Relaxed structures from a DFT study of the reaction GeH3SiH3(g) + H* → SiH3* + GeH4(g) (exchange with a surface group; the two bonds swap partners) at a surface Ge atom next to Ge on H-covered Si(001)-2×1

They can include metastable forms, forms that only their symmetry keeps from distorting, and reference structures, such as a clean host or a free molecule. Many lattices were held, and may come from another functional. Learned potentials proposed many of the starting structures, and made any amorphous part.

A slab (2 Ge, 48 H and 110 Si atoms), relaxed in r2SCAN+rVV10 with the first 64 atoms held:
160
Lattice="15.3748 0 0 0 15.3748 0 0 0 27.5" pbc="T T F"
H 1.922 0.789 6
H 5.766 0.789 6
H 9.609 0.789 6
H 13.453 0.789 6
H 1.922 3.055 6
H 5.766 3.055 6
H 9.609 3.055 6
H 13.453 3.055 6
H 1.922 4.633 6
H 5.766 4.633 6
H 9.609 4.633 6
H 13.453 4.633 6
H 1.922 6.899 6
H 5.766 6.899 6
H 9.609 6.899 6
H 13.453 6.899 6
H 1.922 8.476 6
H 5.766 8.476 6
H 9.609 8.476 6
H 13.453 8.476 6
H 1.922 10.742 6
H 5.766 10.742 6
H 9.609 10.742 6
H 13.453 10.742 6
H 1.922 12.32 6
H 5.766 12.32 6
H 9.609 12.32 6
H 13.453 12.32 6
H 1.922 14.586 6
H 5.766 14.586 6
H 9.609 14.586 6
H 13.453 14.586 6
Si 1.922 1.922 6.968
Si 5.766 1.922 6.968
Si 9.609 1.922 6.968
Si 13.453 1.922 6.968
Si 1.922 5.766 6.968
Si 5.766 5.766 6.968
Si 9.609 5.766 6.968
Si 13.453 5.766 6.968
Si 1.922 9.609 6.968
Si 5.766 9.609 6.968
Si 9.609 9.609 6.968
Si 13.453 9.609 6.968
Si 1.922 13.453 6.968
Si 5.766 13.453 6.968
Si 9.609 13.453 6.968
Si 13.453 13.453 6.968
Si 0 1.922 8.327
Si 3.844 1.922 8.327
Si 7.687 1.922 8.327
Si 11.531 1.922 8.327
Si 0 5.766 8.327
Si 3.844 5.766 8.327
Si 7.687 5.766 8.327
Si 11.531 5.766 8.327
Si 0 9.609 8.327
Si 3.844 9.609 8.327
Si 7.687 9.609 8.327
Si 11.531 9.609 8.327
Si 0 13.453 8.327
Si 3.844 13.453 8.327
Si 7.687 13.453 8.327
Si 11.531 13.453 8.327
Si 3.876 0 9.682
Si 7.654 0 9.681
Si 11.564 0 9.681
Si 15.342 0 9.682
Si 3.875 3.843 9.681
Si 7.655 3.844 9.683
Si 11.563 3.844 9.683
Si 15.342 3.843 9.681
Si 3.877 7.687 9.684
Si 7.657 7.687 9.685
Si 11.562 7.687 9.686
Si 15.341 7.687 9.684
Si 3.876 11.532 9.681
Si 7.655 11.531 9.683
Si 11.563 11.531 9.683
Si 15.342 11.532 9.682
Si 1.922 0 10.954
Si 9.609 0 10.952
Si 1.922 3.843 10.954
Si 9.609 3.845 10.957
Si 1.922 7.687 10.955
Si 9.609 7.687 10.964
Si 1.922 11.532 10.954
Si 9.609 11.529 10.957
Si 5.765 0 11.121
Si 13.453 0 11.121
Si 5.764 3.842 11.12
Si 13.454 3.842 11.12
Si 5.768 7.688 11.125
Si 13.451 7.687 11.126
Si 5.764 11.533 11.12
Si 13.454 11.532 11.12
Si 1.921 1.922 12.268
Si 9.608 1.92 12.267
Si 1.921 5.765 12.268
Si 9.609 5.763 12.278
Si 1.922 9.61 12.268
Si 9.609 9.611 12.279
Si 1.921 13.453 12.268
Si 9.609 13.454 12.266
Si 5.764 1.921 12.522
Si 13.453 1.921 12.522
Si 5.763 5.761 12.521
Si 13.454 5.761 12.523
Si 5.763 9.614 12.522
Si 13.454 9.613 12.523
Si 5.764 13.454 12.522
Si 13.453 13.453 12.522
Si 0.109 1.921 13.761
Si 3.733 1.922 13.761
Si 7.796 1.915 13.759
Si 11.42 1.915 13.759
Si 7.789 5.738 13.761
Si 11.427 5.739 13.762
Si 0.11 5.765 13.761
Si 3.733 5.765 13.761
Si 0.11 9.61 13.761
Si 3.733 9.611 13.761
Si 7.79 9.635 13.762
Si 11.427 9.634 13.763
Si 0.109 13.453 13.761
Si 3.733 13.453 13.761
Si 7.796 13.458 13.758
Si 11.421 13.459 13.758
Si 0.718 0 14.979
Si 3.125 0 14.979
Si 8.404 -0.001 14.979
Si 10.811 -0.001 14.979
Si 0.718 3.843 14.979
Si 3.125 3.843 14.979
Si 8.404 3.827 14.984
Si 10.812 3.828 14.983
Si 0.718 7.688 14.978
Si 3.126 7.688 14.978
Ge 8.361 7.686 15.025
Ge 10.852 7.686 15.027
Si 0.718 11.532 14.979
Si 3.125 11.532 14.979
Si 8.405 11.547 14.984
Si 10.812 11.546 14.983
H 0.184 0 16.373
H 3.659 0.001 16.373
H 11.348 0 16.372
H 0.183 3.843 16.373
H 3.66 3.844 16.373
H 7.868 3.828 16.377
H 11.349 3.828 16.376
H 0.185 7.687 16.372
H 3.66 7.688 16.371
H 0.184 11.531 16.373
H 3.66 11.532 16.372
H 7.868 11.547 16.376
H 11.349 11.547 16.376
H 7.868 15.373 16.372
H 7.802 7.685 16.458
H 11.411 7.686 16.459

A slab (3 Ge, 54 H and 111 Si atoms), relaxed in r2SCAN+rVV10 with the first 64 atoms held:
168
Lattice="15.3748 0 0 0 15.3748 0 0 0 27.5" pbc="T T F"
H 1.922 0.789 6
H 5.766 0.789 6
H 9.609 0.789 6
H 13.453 0.789 6
H 1.922 3.055 6
H 5.766 3.055 6
H 9.609 3.055 6
H 13.453 3.055 6
H 1.922 4.633 6
H 5.766 4.633 6
H 9.609 4.633 6
H 13.453 4.633 6
H 1.922 6.899 6
H 5.766 6.899 6
H 9.609 6.899 6
H 13.453 6.899 6
H 1.922 8.476 6
H 5.766 8.476 6
H 9.609 8.476 6
H 13.453 8.476 6
H 1.922 10.742 6
H 5.766 10.742 6
H 9.609 10.742 6
H 13.453 10.742 6
H 1.922 12.32 6
H 5.766 12.32 6
H 9.609 12.32 6
H 13.453 12.32 6
H 1.922 14.586 6
H 5.766 14.586 6
H 9.609 14.586 6
H 13.453 14.586 6
Si 1.922 1.922 6.968
Si 5.766 1.922 6.968
Si 9.609 1.922 6.968
Si 13.453 1.922 6.968
Si 1.922 5.766 6.968
Si 5.766 5.766 6.968
Si 9.609 5.766 6.968
Si 13.453 5.766 6.968
Si 1.922 9.609 6.968
Si 5.766 9.609 6.968
Si 9.609 9.609 6.968
Si 13.453 9.609 6.968
Si 1.922 13.453 6.968
Si 5.766 13.453 6.968
Si 9.609 13.453 6.968
Si 13.453 13.453 6.968
Si 0 1.922 8.327
Si 3.844 1.922 8.327
Si 7.687 1.922 8.327
Si 11.531 1.922 8.327
Si 0 5.766 8.327
Si 3.844 5.766 8.327
Si 7.687 5.766 8.327
Si 11.531 5.766 8.327
Si 0 9.609 8.327
Si 3.844 9.609 8.327
Si 7.687 9.609 8.327
Si 11.531 9.609 8.327
Si 0 13.453 8.327
Si 3.844 13.453 8.327
Si 7.687 13.453 8.327
Si 11.531 13.453 8.327
Si 3.876 0 9.683
Si 7.653 0 9.682
Si 11.564 0 9.681
Si 15.343 0 9.682
Si 3.877 3.843 9.682
Si 7.654 3.844 9.683
Si 11.562 3.843 9.68
Si 15.345 3.842 9.679
Si 3.878 7.687 9.685
Si 7.655 7.688 9.687
Si 11.56 7.687 9.685
Si 15.342 7.687 9.684
Si 3.877 11.531 9.682
Si 7.653 11.531 9.684
Si 11.561 11.532 9.68
Si 15.345 11.533 9.679
Si 1.922 0 10.955
Si 9.609 0 10.952
Si 1.923 3.843 10.953
Si 9.609 3.843 10.954
Si 1.923 7.688 10.957
Si 9.608 7.688 10.966
Si 1.923 11.531 10.954
Si 9.608 11.531 10.955
Si 5.765 0 11.123
Si 13.454 0 11.12
Si 5.764 3.845 11.125
Si 13.455 3.836 11.111
Si 5.767 7.688 11.131
Si 13.451 7.687 11.121
Si 5.764 11.531 11.125
Si 13.455 11.539 11.111
Si 1.922 1.922 12.268
Si 9.609 1.921 12.266
Si 1.922 5.763 12.268
Si 9.608 5.761 12.275
Si 1.923 9.611 12.27
Si 9.607 9.614 12.277
Si 1.922 13.453 12.269
Si 9.609 13.455 12.267
Si 5.765 1.922 12.524
Si 13.454 1.921 12.52
Si 5.762 5.764 12.531
Si 13.456 5.753 12.507
Si 5.762 9.611 12.533
Si 13.456 9.622 12.507
Si 5.764 13.454 12.525
Si 13.453 13.455 12.52
Si 11.436 5.731 13.746
Si 11.436 9.645 13.747
Si 0.109 1.921 13.76
Si 3.733 1.922 13.763
Si 7.798 1.917 13.76
Si 11.422 1.916 13.757
Si 7.794 5.738 13.767
Si 0.102 5.757 13.75
Si 3.729 5.763 13.77
Si 0.102 9.618 13.75
Si 3.73 9.611 13.774
Si 7.793 9.638 13.771
Si 0.108 13.454 13.76
Si 3.732 13.452 13.763
Si 7.798 13.459 13.761
Si 11.422 13.46 13.758
Si 0.717 0 14.979
Si 3.124 0 14.98
Si 8.407 0.001 14.98
Si 10.814 0.001 14.978
Si 0.713 3.843 14.979
Si 3.12 3.841 14.985
Si 8.41 3.827 14.988
Si 10.817 3.829 14.982
Si 0.683 7.687 14.96
Si 3.082 7.686 14.966
Ge 8.408 7.687 15.004
Ge 10.892 7.688 14.996
Si 0.713 11.532 14.979
Si 3.12 11.535 14.987
Si 8.409 11.55 14.99
Si 10.817 11.547 14.982
H 0.182 0 16.372
H 3.657 0 16.374
H 7.872 0 16.373
H 11.351 0.001 16.371
H 0.175 3.845 16.371
H 3.65 3.835 16.38
H 7.877 3.823 16.382
H 11.359 3.833 16.372
H 5.729 5.995 16.365
H 0.157 7.687 16.356
H 3.546 7.68 16.384
H 11.437 7.688 16.433
H 5.712 9.438 16.38
H 0.174 11.529 16.371
H 3.647 11.543 16.383
H 11.359 11.543 16.373
H 7.879 11.555 16.384
H 7.925 7.676 16.465
Si 5.713 6.493 17.765
Ge 5.708 8.868 17.802
H 4.498 5.969 18.437
H 6.913 5.971 18.466
H 4.466 9.409 18.512
H 6.944 9.413 18.518

A slab (3 Ge, 54 H and 111 Si atoms), relaxed in r2SCAN+rVV10 with the first 64 atoms held:
168
Lattice="15.3748 0 0 0 15.3748 0 0 0 27.5" pbc="T T F"
H 1.922 0.789 6
H 5.766 0.789 6
H 9.609 0.789 6
H 13.453 0.789 6
H 1.922 3.055 6
H 5.766 3.055 6
H 9.609 3.055 6
H 13.453 3.055 6
H 1.922 4.633 6
H 5.766 4.633 6
H 9.609 4.633 6
H 13.453 4.633 6
H 1.922 6.899 6
H 5.766 6.899 6
H 9.609 6.899 6
H 13.453 6.899 6
H 1.922 8.476 6
H 5.766 8.476 6
H 9.609 8.476 6
H 13.453 8.476 6
H 1.922 10.742 6
H 5.766 10.742 6
H 9.609 10.742 6
H 13.453 10.742 6
H 1.922 12.32 6
H 5.766 12.32 6
H 9.609 12.32 6
H 13.453 12.32 6
H 1.922 14.586 6
H 5.766 14.586 6
H 9.609 14.586 6
H 13.453 14.586 6
Si 1.922 1.922 6.968
Si 5.766 1.922 6.968
Si 9.609 1.922 6.968
Si 13.453 1.922 6.968
Si 1.922 5.766 6.968
Si 5.766 5.766 6.968
Si 9.609 5.766 6.968
Si 13.453 5.766 6.968
Si 1.922 9.609 6.968
Si 5.766 9.609 6.968
Si 9.609 9.609 6.968
Si 13.453 9.609 6.968
Si 1.922 13.453 6.968
Si 5.766 13.453 6.968
Si 9.609 13.453 6.968
Si 13.453 13.453 6.968
Si 0 1.922 8.327
Si 3.844 1.922 8.327
Si 7.687 1.922 8.327
Si 11.531 1.922 8.327
Si 0 5.766 8.327
Si 3.844 5.766 8.327
Si 7.687 5.766 8.327
Si 11.531 5.766 8.327
Si 0 9.609 8.327
Si 3.844 9.609 8.327
Si 7.687 9.609 8.327
Si 11.531 9.609 8.327
Si 0 13.453 8.327
Si 3.844 13.453 8.327
Si 7.687 13.453 8.327
Si 11.531 13.453 8.327
Si 3.876 0 9.682
Si 7.653 0 9.681
Si 11.563 0 9.679
Si 15.342 0.001 9.68
Si 3.877 3.843 9.682
Si 7.655 3.843 9.682
Si 11.565 3.843 9.68
Si 15.345 3.843 9.681
Si 3.879 7.688 9.685
Si 7.656 7.688 9.687
Si 11.56 7.687 9.685
Si 15.342 7.687 9.683
Si 3.877 11.531 9.683
Si 7.654 11.531 9.684
Si 11.561 11.531 9.683
Si 15.343 11.532 9.68
Si 9.609 15.373 10.95
Si 1.921 0.003 10.952
Si 1.924 3.846 10.956
Si 9.611 3.841 10.952
Si 1.923 7.689 10.955
Si 9.608 7.688 10.966
Si 1.922 11.532 10.955
Si 9.607 11.527 10.96
Si 5.764 -0.001 11.123
Si 13.452 0.003 11.117
Si 5.765 3.843 11.122
Si 13.456 3.841 11.118
Si 5.767 7.69 11.131
Si 13.451 7.685 11.12
Si 5.765 11.531 11.125
Si 13.454 11.534 11.116
Si 1.922 1.923 12.268
Si 9.61 1.919 12.264
Si 1.924 5.768 12.27
Si 9.613 5.759 12.271
Si 1.923 9.61 12.27
Si 9.604 9.609 12.285
Si 1.919 13.457 12.265
Si 9.608 13.454 12.266
Si 5.764 1.921 12.523
Si 13.453 1.921 12.521
Si 5.765 5.763 12.525
Si 13.458 5.759 12.518
Si 5.764 9.615 12.535
Si 13.455 9.611 12.511
Si 5.764 13.452 12.526
Si 13.451 13.458 12.513
Si 0.109 1.923 13.76
Si 3.733 1.923 13.763
Si 7.798 1.915 13.756
Si 11.421 1.915 13.758
Si 7.799 5.742 13.754
Si 11.431 5.733 13.754
Si 0.111 5.766 13.761
Si 3.735 5.769 13.767
Si 0.103 9.607 13.754
Si 3.731 9.612 13.771
Si 7.792 9.63 13.783
Si 11.434 9.636 13.753
Si 0.102 13.46 13.752
Si 3.729 13.456 13.761
Si 7.798 13.458 13.762
Si 11.425 13.462 13.752
Si 0.715 0.001 14.978
Si 3.122 0.001 14.981
Si 8.407 0.001 14.98
Si 10.814 -0.001 14.978
Si 0.718 3.844 14.98
Si 3.125 3.845 14.981
Si 8.405 3.828 14.979
Si 10.813 3.827 14.983
Si 0.713 7.689 14.979
Si 3.121 7.69 14.987
Ge 8.365 7.677 15.049
Ge 10.861 7.684 15.007
Si 0.694 11.534 14.964
Si 3.093 11.538 14.968
Si 8.428 11.549 14.983
Si 10.83 11.548 14.974
H 3.655 -0.001 16.375
H 7.872 0.002 16.373
H 0.182 3.844 16.373
H 3.658 3.843 16.376
H 7.863 3.821 16.37
H 11.35 3.83 16.376
H 0.175 7.691 16.371
H 3.648 7.693 16.384
H 11.416 7.683 16.444
H 0.166 11.535 16.361
H 11.365 11.548 16.368
H 3.569 11.553 16.378
H 7.942 11.568 16.392
H 0.178 15.373 16.371
H 11.352 15.373 16.37
H 5.782 10.063 16.928
Si 7.709 7.49 17.318
H 6.236 7.378 17.464
H 5.655 12.432 17.663
H 8.342 6.262 17.864
H 8.197 8.66 18.086
Ge 5.671 10.986 18.138
H 4.38 10.679 18.889
H 6.866 10.766 19.056

A slab (3 Ge, 54 H and 111 Si atoms), relaxed in r2SCAN+rVV10 with the first 64 atoms held:
168
Lattice="15.3748 0 0 0 15.3748 0 0 0 27.5" pbc="T T F"
H 1.922 0.789 6
H 5.766 0.789 6
H 9.609 0.789 6
H 13.453 0.789 6
H 1.922 3.055 6
H 5.766 3.055 6
H 9.609 3.055 6
H 13.453 3.055 6
H 1.922 4.633 6
H 5.766 4.633 6
H 9.609 4.633 6
H 13.453 4.633 6
H 1.922 6.899 6
H 5.766 6.899 6
H 9.609 6.899 6
H 13.453 6.899 6
H 1.922 8.476 6
H 5.766 8.476 6
H 9.609 8.476 6
H 13.453 8.476 6
H 1.922 10.742 6
H 5.766 10.742 6
H 9.609 10.742 6
H 13.453 10.742 6
H 1.922 12.32 6
H 5.766 12.32 6
H 9.609 12.32 6
H 13.453 12.32 6
H 1.922 14.586 6
H 5.766 14.586 6
H 9.609 14.586 6
H 13.453 14.586 6
Si 1.922 1.922 6.968
Si 5.766 1.922 6.968
Si 9.609 1.922 6.968
Si 13.453 1.922 6.968
Si 1.922 5.766 6.968
Si 5.766 5.766 6.968
Si 9.609 5.766 6.968
Si 13.453 5.766 6.968
Si 1.922 9.609 6.968
Si 5.766 9.609 6.968
Si 9.609 9.609 6.968
Si 13.453 9.609 6.968
Si 1.922 13.453 6.968
Si 5.766 13.453 6.968
Si 9.609 13.453 6.968
Si 13.453 13.453 6.968
Si 0 1.922 8.327
Si 3.844 1.922 8.327
Si 7.687 1.922 8.327
Si 11.531 1.922 8.327
Si 0 5.766 8.327
Si 3.844 5.766 8.327
Si 7.687 5.766 8.327
Si 11.531 5.766 8.327
Si 0 9.609 8.327
Si 3.844 9.609 8.327
Si 7.687 9.609 8.327
Si 11.531 9.609 8.327
Si 0 13.453 8.327
Si 3.844 13.453 8.327
Si 7.687 13.453 8.327
Si 11.531 13.453 8.327
Si 3.877 0 9.683
Si 7.652 0 9.683
Si 11.563 -0.001 9.679
Si 15.344 -0.001 9.68
Si 3.877 3.843 9.683
Si 7.655 3.844 9.684
Si 11.562 3.843 9.683
Si 15.344 3.843 9.681
Si 3.88 7.687 9.685
Si 7.656 7.687 9.687
Si 11.561 7.688 9.683
Si 15.342 7.688 9.682
Si 3.876 11.532 9.682
Si 7.655 11.531 9.683
Si 11.563 11.531 9.682
Si 15.343 11.532 9.681
Si 1.922 0 10.954
Si 9.608 0 10.951
Si 1.923 3.843 10.956
Si 9.608 3.845 10.959
Si 1.923 7.688 10.954
Si 9.61 7.689 10.963
Si 1.922 11.532 10.954
Si 9.609 11.529 10.958
Si 5.764 0.002 11.127
Si 5.764 3.842 11.125
Si 13.454 3.841 11.116
Si 5.768 7.685 11.131
Si 13.452 7.691 11.119
Si 5.764 11.532 11.122
Si 13.454 11.533 11.119
Si 13.453 15.37 11.115
Si 1.923 1.92 12.269
Si 9.608 1.919 12.268
Si 1.923 5.766 12.268
Si 9.61 5.766 12.278
Si 1.923 9.61 12.268
Si 9.61 9.611 12.279
Si 1.921 13.454 12.268
Si 9.609 13.454 12.266
Si 5.765 1.924 12.533
Si 13.453 1.915 12.51
Si 5.764 5.758 12.532
Si 13.456 5.767 12.511
Si 5.764 9.613 12.525
Si 13.456 9.614 12.521
Si 5.764 13.453 12.525
Si 13.453 13.453 12.521
Si 11.429 1.909 13.749
Si 0.102 1.915 13.751
Si 3.731 1.92 13.771
Si 7.8 1.914 13.77
Si 7.796 5.742 13.771
Si 11.436 5.747 13.752
Si 0.104 5.771 13.752
Si 3.731 5.765 13.77
Si 0.111 9.611 13.76
Si 3.733 9.61 13.763
Si 7.793 9.634 13.765
Si 11.43 9.636 13.762
Si 0.108 13.452 13.76
Si 3.732 13.454 13.763
Si 7.798 13.459 13.76
Si 11.422 13.459 13.758
Si 0.713 0 14.978
Si 10.816 0 14.978
Si 0.688 3.843 14.963
Si 3.087 3.842 14.968
Si 8.445 3.829 14.972
Si 10.844 3.829 14.967
Si 0.715 7.688 14.978
Si 3.123 7.689 14.983
Ge 8.371 7.689 15.033
Ge 10.861 7.688 15.026
Si 0.716 11.532 14.979
Si 3.124 11.532 14.981
Si 8.406 11.547 14.985
Si 10.814 11.547 14.984
Si 3.119 15.372 14.985
Si 8.41 15.371 14.985
H 5.764 5.481 16.32
H 0.174 0.002 16.37
H 11.357 0.002 16.369
H 5.754 2.045 16.397
H 0.16 3.843 16.359
H 3.558 3.84 16.384
H 7.971 3.835 16.387
H 11.374 3.829 16.362
H 0.177 7.686 16.37
H 3.653 7.696 16.378
H 0.181 11.531 16.372
H 3.658 11.532 16.375
H 7.871 11.547 16.378
H 11.352 11.548 16.376
H 3.647 15.366 16.381
H 7.88 15.363 16.38
H 7.814 7.694 16.466
H 11.426 7.686 16.457
Si 5.748 5.01 17.73
Ge 5.783 2.636 17.809
H 4.522 5.53 18.384
H 6.938 5.565 18.424
H 7.05 2.125 18.495
H 4.572 2.088 18.564

A slab (3 Ge, 54 H and 111 Si atoms), relaxed in r2SCAN+rVV10 with the first 64 atoms held:
168
Lattice="15.3748 0 0 0 15.3748 0 0 0 27.5" pbc="T T F"
H 1.922 0.789 6
H 5.766 0.789 6
H 9.609 0.789 6
H 13.453 0.789 6
H 1.922 3.055 6
H 5.766 3.055 6
H 9.609 3.055 6
H 13.453 3.055 6
H 1.922 4.633 6
H 5.766 4.633 6
H 9.609 4.633 6
H 13.453 4.633 6
H 1.922 6.899 6
H 5.766 6.899 6
H 9.609 6.899 6
H 13.453 6.899 6
H 1.922 8.476 6
H 5.766 8.476 6
H 9.609 8.476 6
H 13.453 8.476 6
H 1.922 10.742 6
H 5.766 10.742 6
H 9.609 10.742 6
H 13.453 10.742 6
H 1.922 12.32 6
H 5.766 12.32 6
H 9.609 12.32 6
H 13.453 12.32 6
H 1.922 14.586 6
H 5.766 14.586 6
H 9.609 14.586 6
H 13.453 14.586 6
Si 1.922 1.922 6.968
Si 5.766 1.922 6.968
Si 9.609 1.922 6.968
Si 13.453 1.922 6.968
Si 1.922 5.766 6.968
Si 5.766 5.766 6.968
Si 9.609 5.766 6.968
Si 13.453 5.766 6.968
Si 1.922 9.609 6.968
Si 5.766 9.609 6.968
Si 9.609 9.609 6.968
Si 13.453 9.609 6.968
Si 1.922 13.453 6.968
Si 5.766 13.453 6.968
Si 9.609 13.453 6.968
Si 13.453 13.453 6.968
Si 0 1.922 8.327
Si 3.844 1.922 8.327
Si 7.687 1.922 8.327
Si 11.531 1.922 8.327
Si 0 5.766 8.327
Si 3.844 5.766 8.327
Si 7.687 5.766 8.327
Si 11.531 5.766 8.327
Si 0 9.609 8.327
Si 3.844 9.609 8.327
Si 7.687 9.609 8.327
Si 11.531 9.609 8.327
Si 0 13.453 8.327
Si 3.844 13.453 8.327
Si 7.687 13.453 8.327
Si 11.531 13.453 8.327
Si 3.876 0 9.681
Si 7.653 0 9.681
Si 11.566 0.001 9.679
Si 15.343 0 9.682
Si 3.875 3.842 9.68
Si 7.655 3.843 9.682
Si 11.565 3.842 9.68
Si 15.343 3.843 9.681
Si 3.878 7.688 9.685
Si 7.657 7.688 9.687
Si 11.561 7.688 9.686
Si 15.342 7.688 9.684
Si 3.876 11.531 9.682
Si 7.655 11.53 9.685
Si 11.562 11.53 9.684
Si 15.343 11.531 9.682
Si 9.61 0.002 10.947
Si 1.922 0 10.954
Si 1.922 3.843 10.954
Si 9.612 3.842 10.951
Si 1.923 7.688 10.956
Si 9.609 7.691 10.967
Si 1.923 11.531 10.956
Si 9.609 11.527 10.96
Si 5.763 0 11.121
Si 13.453 0 11.12
Si 5.763 3.84 11.118
Si 13.454 3.84 11.119
Si 5.767 7.689 11.129
Si 13.45 7.687 11.125
Si 5.764 11.531 11.123
Si 13.453 11.532 11.12
Si 1.921 1.921 12.268
Si 9.609 1.92 12.265
Si 1.922 5.765 12.268
Si 9.615 5.76 12.268
Si 1.924 9.61 12.272
Si 9.605 9.611 12.29
Si 1.922 13.453 12.268
Si 9.613 13.457 12.259
Si 5.763 1.921 12.523
Si 13.453 1.92 12.522
Si 5.759 5.759 12.518
Si 13.456 5.759 12.519
Si 5.762 9.614 12.532
Si 13.453 9.612 12.523
Si 5.762 13.454 12.521
Si 13.454 13.455 12.52
Si 7.793 5.73 13.742
Si 7.799 13.463 13.744
Si 0.109 1.921 13.761
Si 3.732 1.921 13.762
Si 7.796 1.914 13.758
Si 11.421 1.914 13.758
Si 11.43 5.736 13.758
Si 0.109 5.763 13.759
Si 3.732 5.764 13.763
Si 0.108 9.61 13.76
Si 3.733 9.61 13.773
Si 7.786 9.635 13.782
Si 11.429 9.633 13.769
Si 0.108 13.454 13.759
Si 3.733 13.453 13.764
Si 11.423 13.46 13.755
Si 0.716 0 14.979
Si 3.124 0 14.981
Si 10.812 -0.001 14.978
Si 0.716 3.843 14.979
Si 3.124 3.843 14.981
Si 8.405 3.828 14.979
Si 10.813 3.827 14.982
Si 0.713 7.686 14.976
Si 3.12 7.684 14.983
Ge 8.37 7.666 15.011
Ge 10.857 7.679 15.028
Si 0.711 11.532 14.977
Si 3.117 11.534 14.983
Si 8.413 11.562 14.976
Si 10.818 11.55 14.984
Si 8.405 15.372 14.976
H 0.181 -0.001 16.373
H 3.657 0.001 16.375
H 11.347 -0.001 16.371
H 0.181 3.843 16.372
H 3.658 3.844 16.374
H 7.865 3.838 16.37
H 11.348 3.83 16.375
H 7.807 7.599 16.439
H 0.172 7.683 16.367
H 3.645 7.674 16.38
H 5.878 9.55 16.397
H 0.176 11.533 16.37
H 3.635 11.543 16.382
H 7.883 11.623 16.369
H 11.35 11.56 16.379
H 7.866 15.365 16.368
H 11.407 7.672 16.464
H 9.256 9.674 17.658
Ge 6.048 9.856 17.887
H 5.739 11.339 18.091
H 4.999 9.048 18.651
Si 8.226 9.355 18.679
H 8.336 7.919 19.034
H 8.49 10.17 19.891

A slab (3 Ge, 54 H and 111 Si atoms), relaxed in r2SCAN+rVV10 with the first 64 atoms held:
168
Lattice="15.3748 0 0 0 15.3748 0 0 0 27.5" pbc="T T F"
H 1.922 0.789 6
H 5.766 0.789 6
H 9.609 0.789 6
H 13.453 0.789 6
H 1.922 3.055 6
H 5.766 3.055 6
H 9.609 3.055 6
H 13.453 3.055 6
H 1.922 4.633 6
H 5.766 4.633 6
H 9.609 4.633 6
H 13.453 4.633 6
H 1.922 6.899 6
H 5.766 6.899 6
H 9.609 6.899 6
H 13.453 6.899 6
H 1.922 8.476 6
H 5.766 8.476 6
H 9.609 8.476 6
H 13.453 8.476 6
H 1.922 10.742 6
H 5.766 10.742 6
H 9.609 10.742 6
H 13.453 10.742 6
H 1.922 12.32 6
H 5.766 12.32 6
H 9.609 12.32 6
H 13.453 12.32 6
H 1.922 14.586 6
H 5.766 14.586 6
H 9.609 14.586 6
H 13.453 14.586 6
Si 1.922 1.922 6.968
Si 5.766 1.922 6.968
Si 9.609 1.922 6.968
Si 13.453 1.922 6.968
Si 1.922 5.766 6.968
Si 5.766 5.766 6.968
Si 9.609 5.766 6.968
Si 13.453 5.766 6.968
Si 1.922 9.609 6.968
Si 5.766 9.609 6.968
Si 9.609 9.609 6.968
Si 13.453 9.609 6.968
Si 1.922 13.453 6.968
Si 5.766 13.453 6.968
Si 9.609 13.453 6.968
Si 13.453 13.453 6.968
Si 0 1.922 8.327
Si 3.844 1.922 8.327
Si 7.687 1.922 8.327
Si 11.531 1.922 8.327
Si 0 5.766 8.327
Si 3.844 5.766 8.327
Si 7.687 5.766 8.327
Si 11.531 5.766 8.327
Si 0 9.609 8.327
Si 3.844 9.609 8.327
Si 7.687 9.609 8.327
Si 11.531 9.609 8.327
Si 0 13.453 8.327
Si 3.844 13.453 8.327
Si 7.687 13.453 8.327
Si 11.531 13.453 8.327
Si 3.876 0 9.682
Si 7.654 0 9.681
Si 11.565 0 9.681
Si 15.342 0 9.682
Si 3.875 3.843 9.68
Si 7.655 3.844 9.682
Si 11.564 3.843 9.682
Si 15.342 3.843 9.682
Si 3.877 7.687 9.684
Si 7.657 7.688 9.686
Si 11.561 7.688 9.686
Si 15.34 7.688 9.684
Si 3.875 11.532 9.681
Si 7.655 11.531 9.682
Si 11.564 11.531 9.682
Si 15.342 11.532 9.682
Si 1.922 0 10.955
Si 9.61 0.002 10.95
Si 1.922 3.843 10.954
Si 9.61 3.845 10.956
Si 1.921 7.687 10.955
Si 9.609 7.689 10.966
Si 1.921 11.531 10.955
Si 9.61 11.531 10.955
Si 5.764 0.001 11.121
Si 13.453 0 11.123
Si 5.763 3.841 11.118
Si 13.454 3.842 11.121
Si 5.767 7.688 11.124
Si 13.45 7.688 11.127
Si 5.763 11.534 11.118
Si 13.454 11.533 11.121
Si 1.922 1.921 12.268
Si 9.609 1.921 12.266
Si 1.921 5.765 12.268
Si 9.61 5.763 12.276
Si 1.921 9.609 12.268
Si 9.609 9.614 12.279
Si 1.922 13.453 12.269
Si 9.609 13.456 12.264
Si 5.764 1.921 12.521
Si 13.452 1.922 12.524
Si 5.761 5.76 12.519
Si 13.454 5.761 12.524
Si 5.761 9.615 12.519
Si 13.453 9.614 12.526
Si 5.764 13.454 12.52
Si 13.453 13.454 12.523
Si 0.11 1.921 13.762
Si 3.734 1.921 13.761
Si 7.796 1.917 13.758
Si 11.42 1.918 13.76
Si 7.788 5.736 13.755
Si 11.426 5.739 13.764
Si 0.11 5.764 13.762
Si 3.733 5.764 13.761
Si 0.11 9.61 13.762
Si 3.733 9.61 13.76
Si 7.788 9.641 13.759
Si 11.425 9.638 13.767
Si 0.11 13.453 13.762
Si 3.734 13.453 13.761
Si 7.796 13.461 13.754
Si 11.42 13.46 13.758
Si 0.719 0 14.98
Si 3.126 0 14.979
Si 8.404 0.001 14.977
Si 10.811 0.001 14.978
Si 0.718 3.842 14.98
Si 3.125 3.843 14.979
Si 8.402 3.83 14.985
Si 10.81 3.829 14.988
Si 0.719 7.687 14.978
Si 3.127 7.687 14.978
Ge 8.353 7.687 15.013
Ge 10.847 7.688 15.026
Si 0.72 11.531 14.981
Si 3.127 11.531 14.98
Si 8.4 11.552 14.985
Si 10.809 11.551 14.988
H 0.185 0 16.374
H 3.66 0 16.373
H 7.867 -0.001 16.37
H 11.346 -0.001 16.372
H 0.184 3.842 16.374
H 3.661 3.843 16.373
H 7.86 3.83 16.376
H 11.348 3.827 16.38
H 0.184 7.686 16.372
H 3.661 7.687 16.371
H 7.766 7.68 16.434
H 0.185 11.531 16.374
H 3.664 11.529 16.373
H 7.853 11.561 16.373
H 11.35 11.561 16.378
H 11.416 7.686 16.455
H 9.602 9.628 17.519
H 9.418 5.936 17.853
H 7.581 9.117 18.741
Si 9.063 9.047 18.774
Ge 9.793 6.814 19.047
H 11.311 6.763 19.206
H 9.553 9.858 19.917
H 9.167 6.2 20.299
